Relaxed structures: Fm-3m CaF2(110) on Pm-3m SrTiO3(100)

3 cells of CaF2(110) on 4 of SrTiO3(100), with [001] along [011]; the film is strained by +1.7% and −4.1% in the plane and +1.7% along its normal. The learned potential PET-MAD placed the film on the substrate, for up to three pairs of terminations. DFT then relaxed up to 6 Å on each side of the interface, with the rest of the substrate held and the rest of the film rigid, and the same atoms of each slab alone.

The interface (30 Ca, 60 F, 60 O, 20 Sr and 20 Ti atoms), relaxed in r2SCAN+rVV10:
190
Lattice="3.902 3.902 0 -7.804 7.804 0 0 0 51.2" pbc="T T F"
O 1.948 1.948 6.824
O -1.954 5.85 6.824
O 1.948 5.85 6.824
O -1.954 9.752 6.824
Sr -3.898 3.904 7.033
Sr 0.004 3.904 7.033
Sr -7.8 7.806 7.033
Sr -3.898 7.806 7.033
Ti -1.95 1.952 8.724
Ti 1.952 1.952 8.724
Ti -5.852 5.854 8.724
Ti -1.95 5.854 8.724
O -0.001 1.949 8.77
O -1.952 3.9 8.769
O 1.95 3.9 8.769
O -3.903 5.851 8.77
O -0.001 5.851 8.77
O -5.854 7.802 8.769
O -1.952 7.802 8.769
O -3.903 9.753 8.77
O 1.95 1.949 10.736
O -1.952 5.851 10.736
O 1.95 5.851 10.736
O -1.952 9.753 10.736
Sr 0.002 0.001 10.778
Sr -3.9 3.903 10.778
Sr 0.002 3.903 10.778
Sr -3.9 7.805 10.778
Ti -1.951 1.951 12.671
O 0 1.951 12.671
Ti 1.951 1.951 12.671
O -1.951 3.902 12.671
O 1.951 3.902 12.671
Ti -5.853 5.853 12.671
O -3.902 5.853 12.671
Ti -1.951 5.853 12.671
O 0 5.853 12.671
O -5.853 7.804 12.671
O -1.951 7.804 12.671
O -3.902 9.755 12.671
Sr 0 0 14.622
O -1.951 1.951 14.622
O 1.951 1.951 14.622
Sr -3.902 3.902 14.622
Sr 0 3.902 14.622
O -5.853 5.853 14.622
O -1.951 5.853 14.622
Sr -3.902 7.804 14.622
Ti -1.951 1.951 16.573
O 0 1.951 16.573
Ti 1.951 1.951 16.573
O -1.951 3.902 16.573
O 1.951 3.902 16.573
Ti -5.853 5.853 16.573
O -3.902 5.853 16.573
Ti -1.951 5.853 16.573
O 0 5.853 16.573
O -5.853 7.804 16.573
O -1.951 7.804 16.573
O -3.902 9.755 16.573
Sr 0 0 18.523
O -1.951 1.951 18.523
O 1.951 1.951 18.523
Sr -3.902 3.902 18.523
Sr 0 3.902 18.523
O -5.853 5.853 18.523
O -1.951 5.853 18.523
Sr -3.902 7.804 18.523
O 1.852 3.9 20.414
Ti -1.939 5.832 20.442
O -2.061 7.826 20.407
O 0.013 1.864 20.474
O -1.864 3.924 20.511
O -3.922 5.763 20.477
Ti 1.972 5.811 20.469
O -0.012 5.961 20.456
O -5.748 7.812 20.532
Ti -5.834 9.725 20.459
Ti -1.949 9.717 20.461
O -3.899 9.876 20.458
Sr 0.086 3.877 22.43
O 1.946 5.759 22.369
O -1.997 6.036 22.388
Sr -0.004 7.778 22.423
O 2.012 2.022 22.453
Sr -3.881 7.8 22.534
O -2.021 9.648 22.492
Sr -3.903 11.646 22.534
O -1.98 3.929 24.02
O -0.032 2.037 24.235
Ti -1.857 5.743 24.208
O -0.037 5.839 24.207
Ti -1.86 1.984 24.274
O -3.912 5.856 24.327
O -5.914 7.8 24.277
Ti -5.857 9.649 24.33
O 1.892 4 24.441
Ti -5.717 5.8 24.372
O -1.93 7.788 24.562
O -4.002 9.765 24.565
F -2.254 2.425 26.216
F 1.506 2.004 26.396
Ca 0.823 4.26 26.465
F -1.414 5.246 26.482
F -5.731 5.829 26.51
Ca -1.577 7.448 26.809
Ca -4.084 9.902 26.906
F -3.709 7.714 27.004
F 3.006 4.139 27.148
F 0.11 3.632 28.507
F -4.332 4.391 28.521
Ca 0.31 1.333 28.658
Ca -2.106 4.041 28.666
Ca -4.705 6.691 28.693
F -2.362 6.337 28.757
F -5.179 8.976 28.77
F -3.057 10.765 28.764
F 1.945 5.745 28.852
F 3.365 4.327 30.647
Ca 1.086 4.679 30.64
F -1.182 4.937 30.62
F -1.785 9.525 30.64
F 1.324 2.396 30.652
F 0.729 7.032 30.673
Ca -1.512 7.263 30.685
F -3.806 7.584 30.651
Ca -4.145 9.866 30.662
Ca 0.422 1.413 32.599
F 0.116 3.708 32.599
Ca -2.179 4.014 32.599
F 2.031 5.622 32.599
F -2.485 6.31 32.599
Ca -4.78 6.616 32.599
F -0.571 8.223 32.599
F -5.086 8.911 32.599
F -3.172 10.824 32.599
F 1.38 2.37 34.551
F 3.368 4.359 34.551
Ca 1.073 4.665 34.551
F -1.221 4.971 34.551
F 0.767 6.96 34.551
Ca -1.529 7.266 34.551
F -3.822 7.573 34.551
F -1.835 9.562 34.551
Ca -4.13 9.867 34.551
Ca 0.422 1.413 36.503
F 0.116 3.708 36.503
Ca -2.179 4.014 36.503
F 2.031 5.622 36.504
F -2.485 6.31 36.503
Ca -4.78 6.616 36.503
F -0.571 8.223 36.504
F -5.086 8.911 36.503
F -3.172 10.824 36.504
F 1.38 2.37 38.456
F 3.368 4.359 38.456
Ca 1.073 4.665 38.455
F -1.221 4.971 38.456
F 0.767 6.96 38.456
Ca -1.529 7.266 38.455
F -3.822 7.573 38.456
F -1.835 9.562 38.456
Ca -4.13 9.867 38.455
Ca 0.422 1.413 40.383
F 0.118 3.71 40.415
Ca -2.179 4.014 40.383
F 2.031 5.622 40.416
F -2.483 6.311 40.415
Ca -4.78 6.616 40.383
F -0.571 8.223 40.416
F -5.085 8.912 40.415
F -3.172 10.824 40.416
F 1.386 2.373 42.334
F 3.363 4.351 42.336
F -1.215 4.975 42.334
F 0.762 6.952 42.336
F -3.817 7.576 42.334
F -1.84 9.553 42.336
Ca 1.072 4.662 42.45
Ca -1.529 7.264 42.45
Ca -4.13 9.865 42.45
Ca 0.424 1.411 44.135
Ca -2.178 4.013 44.135
Ca -4.779 6.614 44.135
F 0.06 3.65 44.333
F 2.091 5.678 44.343
F -2.541 6.251 44.333
F -0.511 8.28 44.343
F -5.143 8.853 44.333
F -3.112 10.881 44.343

The strained slab of Fm-3m CaF2(110) alone (30 Ca and 60 F atoms), relaxed in r2SCAN+rVV10:
90
Lattice="3.902 3.902 0 -7.804 7.804 0 0 0 30.72" pbc="T T F"
F 1.422 2.401 6.569
F 3.303 4.281 6.571
F -1.179 5.002 6.569
F 0.702 6.883 6.571
F -3.78 7.603 6.569
F -1.9 9.484 6.571
Ca 1.061 4.641 6.758
Ca -1.54 7.242 6.758
Ca -4.141 9.844 6.758
Ca 0.41 1.389 8.452
Ca -2.191 3.991 8.452
Ca -4.792 6.592 8.452
F 0.097 3.678 8.561
F 2.025 5.605 8.562
F -2.504 6.279 8.561
F -0.577 8.206 8.562
F -5.105 8.88 8.561
F -3.178 10.807 8.562
F 1.367 2.347 10.476
F 3.356 4.336 10.476
Ca 1.06 4.642 10.512
F -1.235 4.949 10.476
F 0.754 6.937 10.476
Ca -1.541 7.243 10.512
F -3.836 7.55 10.476
F -1.847 9.539 10.476
Ca -4.143 9.845 10.512
Ca 0.409 1.391 12.432
F 0.103 3.686 12.432
Ca -2.192 3.992 12.432
F 2.017 5.6 12.432
F -2.498 6.288 12.432
Ca -4.794 6.594 12.432
F -0.584 8.201 12.432
F -5.1 8.889 12.432
F -3.185 10.802 12.432
F 1.367 2.348 14.384
F 3.355 4.337 14.384
Ca 1.059 4.643 14.384
F -1.234 4.949 14.384
F 0.753 6.938 14.384
Ca -1.542 7.244 14.384
F -3.836 7.551 14.384
F -1.848 9.539 14.384
Ca -4.143 9.845 14.384
Ca 0.409 1.391 16.336
F 0.103 3.686 16.336
Ca -2.192 3.992 16.336
F 2.017 5.6 16.336
F -2.498 6.288 16.336
Ca -4.794 6.594 16.336
F -0.584 8.201 16.336
F -5.1 8.889 16.336
F -3.185 10.802 16.336
F 1.367 2.348 18.288
F 3.355 4.337 18.288
Ca 1.059 4.643 18.288
F -1.234 4.949 18.288
F 0.753 6.938 18.288
Ca -1.542 7.244 18.288
F -3.836 7.551 18.288
F -1.848 9.539 18.288
Ca -4.143 9.845 18.288
Ca 0.409 1.391 20.216
F 0.105 3.688 20.248
Ca -2.192 3.992 20.216
F 2.017 5.599 20.249
F -2.497 6.289 20.248
Ca -4.794 6.593 20.216
F -0.584 8.201 20.249
F -5.098 8.89 20.248
F -3.185 10.802 20.249
F 1.373 2.351 22.167
F 3.35 4.329 22.169
F -1.229 4.953 22.167
F 0.748 6.93 22.169
F -3.83 7.554 22.167
F -1.853 9.531 22.169
Ca 1.059 4.64 22.283
Ca -1.542 7.242 22.283
Ca -4.143 9.843 22.283
Ca 0.41 1.389 23.968
Ca -2.191 3.99 23.968
Ca -4.792 6.592 23.968
F 0.047 3.628 24.166
F 2.077 5.656 24.175
F -2.554 6.229 24.166
F -0.524 8.258 24.175
F -5.156 8.83 24.166
F -3.125 10.859 24.175

The interface (30 Ca, 60 F, 60 O, 20 Sr and 20 Ti atoms), relaxed in r2SCAN+rVV10:
190
Lattice="3.902 3.902 0 -7.804 7.804 0 0 0 51.2" pbc="T T F"
O 0.046 1.98 6.808
O -1.913 3.937 6.801
O 1.989 3.937 6.801
O -3.856 5.881 6.808
O 0.046 5.881 6.808
O -5.815 7.839 6.801
O -1.913 7.839 6.801
O -3.856 9.783 6.808
Ti 1.89 1.905 6.895
Ti -2.012 5.806 6.895
Ti 1.89 5.806 6.895
Ti -2.012 9.708 6.895
Sr -0.035 3.886 8.635
Sr 3.867 3.886 8.635
Sr -3.937 7.787 8.635
Sr -0.035 7.787 8.635
O -1.932 1.957 8.736
O -5.834 5.859 8.736
O -1.932 5.859 8.736
O -5.834 9.761 8.736
Ti 1.908 1.948 10.704
O 0.022 1.952 10.686
O -1.923 3.902 10.687
O 1.979 3.902 10.687
Ti -1.994 5.85 10.704
Ti 1.908 5.85 10.704
O -3.88 5.854 10.686
O 0.022 5.854 10.686
O -5.825 7.804 10.687
O -1.923 7.804 10.687
O -3.88 9.756 10.686
Ti -1.994 9.752 10.704
Sr 0 0 12.625
O -1.951 1.951 12.625
O 1.951 1.951 12.625
Sr -3.902 3.902 12.625
Sr 0 3.902 12.625
O -5.853 5.853 12.625
O -1.951 5.853 12.625
Sr -3.902 7.804 12.625
Ti -1.951 1.951 14.576
O 0 1.951 14.576
Ti 1.951 1.951 14.576
O -1.951 3.902 14.576
O 1.951 3.902 14.576
Ti -5.853 5.853 14.576
O -3.902 5.853 14.576
Ti -1.951 5.853 14.576
O 0 5.853 14.576
O -5.853 7.804 14.576
O -1.951 7.804 14.576
O -3.902 9.755 14.576
Sr 0 0 16.527
O -1.951 1.951 16.527
O 1.951 1.951 16.527
Sr -3.902 3.902 16.527
Sr 0 3.902 16.527
O -5.853 5.853 16.527
O -1.951 5.853 16.527
Sr -3.902 7.804 16.527
Ti -1.951 1.951 18.478
O 0 1.951 18.478
Ti 1.951 1.951 18.478
O -1.951 3.902 18.478
O 1.951 3.902 18.478
Ti -5.853 5.853 18.478
O -3.902 5.853 18.478
Ti -1.951 5.853 18.478
O 0 5.853 18.478
O -5.853 7.804 18.478
O -1.951 7.804 18.478
O -3.902 9.755 18.478
Sr -0.002 0.02 20.391
O -1.891 1.969 20.381
Sr -3.886 3.904 20.372
Sr -0.017 3.903 20.364
O -2.021 5.852 20.402
Sr -3.904 7.788 20.398
O -5.842 5.901 20.468
O -5.849 9.691 20.452
O 0.001 5.858 22.184
O -1.952 3.908 22.336
O 1.957 3.903 22.265
O -1.958 7.801 22.323
O 0.01 1.937 22.421
Ti 1.954 1.999 22.427
Ti 1.918 5.848 22.392
Ti -1.915 5.858 22.413
Ti -1.973 9.71 22.443
O -3.906 9.752 22.416
O -3.906 5.867 22.49
O -5.854 7.804 22.564
Sr -3.863 3.931 24.114
Sr -0.035 3.87 24.081
O 1.773 5.822 24.24
Sr -7.753 7.849 24.167
Sr -3.991 7.754 24.181
O -1.688 5.855 24.294
O 1.971 2.235 24.406
O -2.033 9.518 24.428
F -0.059 3.55 26.546
F -4.132 4.248 26.571
F -4.721 8.604 26.629
F -3.307 11.021 26.596
Ca 2.223 2.992 26.739
Ca -2.459 8.826 26.712
Ca -0.243 5.853 26.908
F 1.937 5.235 26.992
F -2.394 6.56 26.952
F 1.369 2.248 28.628
Ca -0.925 2.505 28.641
F -1.72 9.523 28.644
F -1.117 4.839 28.713
Ca -3.346 5.343 28.683
F 0.709 6.891 28.729
Ca -6.007 7.847 28.713
F 3.403 4.116 28.803
F -3.746 7.614 28.867
F 0.141 3.569 30.65
Ca 2.429 3.288 30.687
F 2.106 5.582 30.658
Ca -0.165 5.886 30.684
F -2.423 6.193 30.673
F -0.474 8.219 30.659
Ca -2.766 8.496 30.695
F -5.104 8.84 30.685
F -3.034 10.762 30.678
F 1.478 2.334 32.62
Ca -0.817 2.64 32.62
F 3.392 4.247 32.62
F -1.123 4.936 32.62
Ca -3.418 5.242 32.62
F 0.791 6.849 32.62
F -3.725 7.537 32.62
Ca -6.02 7.843 32.62
F -1.81 9.45 32.62
Ca 2.435 3.291 34.572
F 0.141 3.597 34.572
F 2.128 5.586 34.572
Ca -0.167 5.892 34.572
F -2.461 6.199 34.572
F -0.473 8.187 34.572
Ca -2.768 8.493 34.572
F -5.062 8.8 34.572
F -3.074 10.789 34.572
F 1.478 2.334 36.524
Ca -0.817 2.64 36.524
F 3.392 4.247 36.525
F -1.123 4.936 36.524
Ca -3.418 5.242 36.524
F 0.791 6.849 36.525
F -3.725 7.537 36.524
Ca -6.02 7.843 36.524
F -1.81 9.45 36.525
Ca 2.435 3.291 38.476
F 0.141 3.597 38.477
F 2.128 5.586 38.477
Ca -0.167 5.892 38.476
F -2.461 6.199 38.477
F -0.473 8.187 38.477
Ca -2.768 8.493 38.476
F -5.062 8.8 38.477
F -3.074 10.789 38.477
F 1.48 2.335 40.436
Ca -0.817 2.64 40.404
F 3.392 4.247 40.437
F -1.121 4.937 40.436
Ca -3.418 5.241 40.404
F 0.791 6.849 40.437
F -3.723 7.538 40.436
Ca -6.02 7.843 40.404
F -1.81 9.45 40.437
F 0.146 3.6 42.355
F 2.123 5.578 42.357
F -2.455 6.202 42.355
F -0.478 8.179 42.357
F -5.056 8.803 42.355
F -3.079 10.78 42.357
Ca 2.434 3.288 42.471
Ca -0.167 5.889 42.471
Ca -2.768 8.491 42.471
Ca -0.816 2.638 44.156
Ca -3.417 5.24 44.156
Ca -6.019 7.841 44.156
F 1.422 2.276 44.354
F 3.453 4.304 44.364
F -1.179 4.877 44.354
F 0.851 6.905 44.364
F -3.781 7.478 44.354
F -1.75 9.507 44.364
